Relaxed structures: P21/c Co2Al9(101) on Fm-3m Cu(111)

2 cells of Co2Al9(101) on 25 of Cu(111), with [1-1-1] along [10-1]; the film is strained by +1.5% and +0.5% in the plane and −0.6% along its normal. The learned potential PET-MAD placed the film on the substrate, for up to three pairs of terminations. DFT then relaxed up to 6 Å on each side of the interface, with the rest of the substrate held and the rest of the film rigid, and the same atoms of each slab alone.

The interface (90 Al, 20 Co and 150 Cu atoms), relaxed in r2SCAN+rVV10:
260
Lattice="12.6197 0 0 -6.3098 10.929 0 0 0 35.84" pbc="T T F"
Cu 1.262 0.724 6.578
Cu 3.786 0.724 6.578
Cu 6.31 0.724 6.578
Cu 8.834 0.724 6.578
Cu 11.358 0.724 6.578
Cu 0.001 2.909 6.578
Cu 2.525 2.909 6.578
Cu 5.048 2.909 6.578
Cu 7.572 2.909 6.578
Cu 10.096 2.909 6.578
Cu -1.261 5.095 6.578
Cu 1.262 5.095 6.578
Cu 3.786 5.095 6.578
Cu 6.31 5.095 6.578
Cu 8.834 5.095 6.578
Cu -2.523 7.281 6.578
Cu 0.001 7.281 6.578
Cu 2.524 7.281 6.578
Cu 5.048 7.281 6.578
Cu 7.572 7.281 6.578
Cu -3.785 9.467 6.578
Cu -1.261 9.467 6.578
Cu 1.263 9.467 6.578
Cu 3.787 9.467 6.578
Cu 6.31 9.467 6.578
Cu 0 1.452 8.605
Cu 2.524 1.452 8.605
Cu 5.048 1.452 8.605
Cu 7.572 1.452 8.605
Cu 10.096 1.452 8.605
Cu -1.262 3.638 8.605
Cu 1.262 3.638 8.605
Cu 3.786 3.638 8.605
Cu 6.31 3.638 8.605
Cu 8.834 3.638 8.605
Cu -2.524 5.824 8.605
Cu 0 5.824 8.605
Cu 2.524 5.824 8.605
Cu 5.048 5.824 8.605
Cu 7.572 5.824 8.605
Cu -3.786 8.009 8.605
Cu -1.262 8.009 8.605
Cu 1.262 8.009 8.605
Cu 3.786 8.009 8.605
Cu 6.31 8.009 8.605
Cu -5.048 10.195 8.605
Cu -2.524 10.195 8.605
Cu 0 10.195 8.605
Cu 2.524 10.195 8.605
Cu 5.048 10.195 8.605
Cu 0.005 0.002 10.638
Cu 2.529 0.002 10.638
Cu 5.053 0.002 10.638
Cu 7.577 0.002 10.638
Cu 10.101 0.002 10.638
Cu -1.257 2.188 10.638
Cu 1.267 2.188 10.638
Cu 3.791 2.188 10.638
Cu 6.315 2.188 10.638
Cu 8.839 2.188 10.638
Cu -2.519 4.374 10.638
Cu 0.005 4.374 10.638
Cu 2.529 4.374 10.638
Cu 5.053 4.374 10.638
Cu 7.577 4.374 10.638
Cu -3.781 6.559 10.638
Cu -1.257 6.559 10.638
Cu 1.267 6.559 10.638
Cu 3.791 6.559 10.638
Cu 6.315 6.559 10.638
Cu -5.043 8.745 10.638
Cu -2.519 8.745 10.638
Cu 0.005 8.745 10.638
Cu 2.529 8.745 10.638
Cu 5.053 8.745 10.638
Cu 7.588 7.299 12.649
Cu 1.272 0.728 12.695
Cu 3.807 0.721 12.668
Cu 6.326 0.71 12.718
Cu 8.837 0.725 12.69
Cu 11.36 0.724 12.683
Cu 0.009 2.912 12.661
Cu 2.546 2.923 12.66
Cu 5.048 2.897 12.673
Cu 7.581 2.897 12.703
Cu 10.113 2.901 12.673
Cu -1.216 5.09 12.697
Cu 1.296 5.129 12.707
Cu 3.804 5.123 12.727
Cu 6.303 5.095 12.67
Cu 8.862 5.082 12.66
Cu -2.502 7.266 12.671
Cu 0.009 7.264 12.694
Cu 2.545 7.293 12.72
Cu 5.077 7.288 12.726
Cu -3.772 9.484 12.667
Cu -1.246 9.46 12.705
Cu 1.253 9.459 12.692
Cu 3.798 9.464 12.686
Cu 6.325 9.47 12.694
Cu 1.266 3.646 14.647
Cu 7.592 5.848 14.608
Cu 5.055 1.432 14.739
Cu -0.011 1.472 14.719
Cu 2.565 1.468 14.692
Cu -1.272 3.611 14.735
Cu 6.263 3.619 14.691
Cu 8.877 3.601 14.709
Cu 3.799 3.666 14.73
Cu -2.458 5.77 14.708
Cu -3.744 8.05 14.659
Cu -1.245 7.969 14.748
Cu 1.223 7.982 14.736
Cu -2.509 10.212 14.724
Cu 2.494 10.172 14.696
Cu 5.067 10.205 14.717
Cu 7.591 1.439 14.812
Cu 10.077 1.45 14.754
Cu 5.086 5.847 14.846
Cu 3.855 8.013 14.78
Cu 6.402 8.015 14.779
Cu -5.016 10.192 14.755
Cu -0.013 10.165 14.832
Cu 0.063 5.822 14.862
Cu 2.563 5.906 14.859
Cu 7.567 4.397 16.497
Cu -3.723 6.611 16.54
Cu 2.454 8.619 16.646
Cu 0.106 0.049 16.733
Cu 1.344 2.195 16.664
Cu -0.06 4.234 16.735
Cu 2.447 4.343 16.666
Cu -2.44 8.767 16.719
Cu 3.688 10.868 16.687
Cu 2.547 0.068 16.806
Cu 11.288 2.116 16.834
Cu 3.829 2.249 16.81
Cu 6.269 2.163 16.787
Cu 5.25 8.799 16.771
Cu 4.978 0.037 16.854
Cu 10.049 4.318 16.926
Cu -1.278 6.465 16.875
Cu 6.435 6.603 16.896
Cu 0.002 8.626 16.927
Cu 1.215 10.886 16.881
Cu 4.992 4.43 16.952
Cu -4.872 8.776 16.998
Cu 8.749 2.191 17.078
Cu 3.902 6.686 17.132
Cu 1.258 6.41 17.343
Co 6.863 3.646 18.521
Al 8.306 5.519 18.515
Co 3.736 9.164 18.502
Al 11.342 0.221 18.658
Co 0.268 1.965 18.743
Co -2.836 7.368 18.699
Al 3.063 5.001 18.824
Al 2.576 1.787 18.935
Al -2.95 9.809 18.923
Al -0.2 10.251 18.858
Al 8.787 0.155 19.072
Al 0.425 4.352 19.076
Al 5.705 5.65 19.149
Al 1.69 8.411 19.116
Al -0.552 7.33 19.177
Al 10.746 2.724 19.305
Al 4.792 3.018 19.254
Al 7.645 7.94 19.457
Al 0.942 0.014 20.039
Co 4.549 0.709 20.034
Al 6.829 1.613 20.048
Al 5.401 9.031 20.013
Al 8.467 3.571 20.093
Al -2.206 5.458 20.064
Co 1.443 6.205 20.12
Al 3.708 7.152 20.14
Co 9.181 1.584 21.042
Al -2.699 7.941 21.044
Al 0.392 2.447 21.07
Co 6.02 7.068 21.099
Al 11.181 0.353 21.495
Al 2.523 4.525 21.451
Al 8.04 5.858 21.479
Al -0.679 9.961 21.463
Al -0.089 5.236 21.746
Al 2.218 10.288 21.746
Al -3.26 10.705 21.709
Al 5.402 4.803 21.759
Al 4.929 2.03 22.04
Al 10.449 3.463 22.11
Al 1.787 7.541 22.067
Al 7.3 8.934 22.126
Al 7.58 2.925 22.425
Al 4.451 8.437 22.424
Co 0.783 0.422 22.49
Co -2.379 5.883 22.501
Al 2.304 2.167 22.892
Al -0.844 7.63 22.876
Co 3.825 3.888 23.383
Co 0.669 9.362 23.388
Al 9.526 1.279 23.462
Al 6.375 6.741 23.478
Al 6.781 0.817 23.746
Al 3.626 6.282 23.746
Al -0.309 2.144 23.807
Al -3.464 7.609 23.807
Al 8.614 4.968 24.084
Al 5.459 10.432 24.084
Al 1.528 4.515 24.156
Al -1.627 9.979 24.156
Al 6.056 4.037 24.447
Al -1.031 5.399 24.421
Al 2.901 9.502 24.447
Al -4.186 10.864 24.421
Al 4.244 1.89 24.765
Co 8.018 2.665 24.8
Al 1.089 7.354 24.765
Co 4.863 8.129 24.8
Al 10.292 3.119 25.218
Al 7.137 8.583 25.218
Co -0.079 3.582 25.758
Al 3.772 4.383 25.804
Co -3.234 9.047 25.758
Al 0.617 9.848 25.804
Al 9.031 0.811 26.144
Al 1.9 2.24 26.072
Al 5.876 6.275 26.144
Al -1.254 7.704 26.072
Al 6.456 1.758 26.411
Al 3.301 7.223 26.411
Al -0.694 1.268 26.46
Al -3.849 6.733 26.46
Al 8.231 4.082 26.71
Al 5.076 9.546 26.71
Al 1.097 5.456 26.762
Al -2.058 10.921 26.762
Al -1.651 4.915 27.077
Al -4.806 10.379 27.077
Co 4.11 2.377 27.264
Co 0.955 7.841 27.264
Al 5.627 4.06 27.816
Al 2.472 9.525 27.816
Co 10.329 0.288 28.151
Al 0.296 3.308 28.229
Co 7.175 5.752 28.151
Al -2.858 8.772 28.229
Al 2.899 4.194 28.378
Al -0.256 9.658 28.378
Al 10.268 2.66 28.453
Al 7.113 8.125 28.453
Al 2.445 1.409 28.679
Al -0.71 6.873 28.679
Al 8.091 1.086 28.779
Al 4.936 6.551 28.779
Al 5.466 1.379 28.931
Al 2.311 6.844 28.931
Al -0.11 0.637 29.055
Al -3.265 6.102 29.055
Al 7.899 3.76 29.353
Al 4.744 9.225 29.353

The strained slab of P21/c Co2Al9(101) alone (90 Al and 20 Co atoms), relaxed in r2SCAN+rVV10:
110
Lattice="12.6197 0 0 -6.3098 10.929 0 0 0 25.6" pbc="T T F"
Al 11.696 0.168 7.164
Co 6.968 3.867 7.162
Al 8.536 5.645 7.171
Co 3.817 9.316 7.173
Co 0.447 1.993 7.965
Al 2.83 4.472 7.985
Co -2.7 7.472 7.965
Al -0.381 9.897 7.984
Al 0.21 4.359 8.273
Al -2.983 9.839 8.271
Al 9.259 0.007 8.424
Al 6.08 5.479 8.413
Al 5.105 2.994 8.456
Al 1.934 8.468 8.454
Al 10.888 2.496 8.604
Al 7.734 7.958 8.609
Al 2.713 1.882 8.762
Al -0.437 7.319 8.752
Al 8.342 3.543 8.927
Al 5.197 9.012 8.935
Co 4.699 0.649 9.245
Al -2.294 5.418 9.156
Co 1.55 6.115 9.246
Al -5.449 10.887 9.161
Al 6.946 1.227 9.409
Al 3.792 6.716 9.4
Co 9.184 1.606 10.125
Co 6.033 7.072 10.129
Al 0.434 2.42 10.287
Al -2.716 7.887 10.286
Al 11.198 0.27 10.59
Al 8.044 5.732 10.585
Al 2.54 4.425 10.665
Al -0.618 9.891 10.669
Al 5.38 4.752 10.929
Al -0.064 5.224 10.887
Al 2.226 10.215 10.933
Al -3.22 10.69 10.89
Al 4.967 2.06 11.19
Al 10.454 3.459 11.241
Al 1.813 7.524 11.19
Al 7.301 8.924 11.243
Al 7.633 2.952 11.513
Al 4.479 8.416 11.516
Co 0.797 0.386 11.641
Co -2.357 5.851 11.639
Al 2.35 2.123 12.07
Al -0.804 7.586 12.073
Al 9.558 1.267 12.59
Co 3.852 3.857 12.59
Al 6.405 6.731 12.59
Co 0.697 9.321 12.591
Al 6.809 0.792 12.896
Al 3.655 6.256 12.896
Al -0.281 2.119 12.957
Al -3.436 7.583 12.957
Al 8.642 4.942 13.233
Al 5.487 10.407 13.233
Al 1.556 4.489 13.306
Al -1.599 9.954 13.306
Al 6.084 4.012 13.597
Al -1.002 5.374 13.57
Al 2.929 9.476 13.597
Al -4.157 10.838 13.57
Al 4.272 1.865 13.914
Co 8.046 2.639 13.95
Al 1.117 7.329 13.914
Co 4.892 8.104 13.95
Al 10.32 3.093 14.368
Al 7.165 8.558 14.368
Co -0.05 3.557 14.908
Co -3.206 9.021 14.908
Al 3.8 4.358 14.954
Al 0.645 9.822 14.954
Al 1.929 2.214 15.221
Al -1.226 7.679 15.221
Al 9.059 0.785 15.294
Al 5.904 6.25 15.294
Al -0.665 1.243 15.609
Al 6.485 1.733 15.561
Al -3.82 6.708 15.609
Al 3.33 7.197 15.561
Al 8.26 4.056 15.859
Al 1.126 5.431 15.912
Al 5.105 9.521 15.859
Al -2.029 10.895 15.912
Al -1.622 4.889 16.226
Al -4.777 10.354 16.226
Co 4.139 2.351 16.413
Co 0.984 7.816 16.413
Al 5.656 4.035 16.966
Al 2.501 9.499 16.966
Co 10.358 0.263 17.3
Co 7.203 5.727 17.3
Al 0.325 3.282 17.378
Al -2.83 8.747 17.378
Al 2.928 4.168 17.527
Al -0.227 9.633 17.527
Al 10.297 2.635 17.602
Al 7.142 8.099 17.602
Al 2.473 1.383 17.829
Al -0.682 6.848 17.829
Al 8.12 1.061 17.929
Al 4.965 6.526 17.929
Al 5.494 1.354 18.08
Al 2.34 6.818 18.08
Al -0.082 0.612 18.204
Al -3.237 6.076 18.204
Al 7.928 3.735 18.503
Al 4.773 9.2 18.503
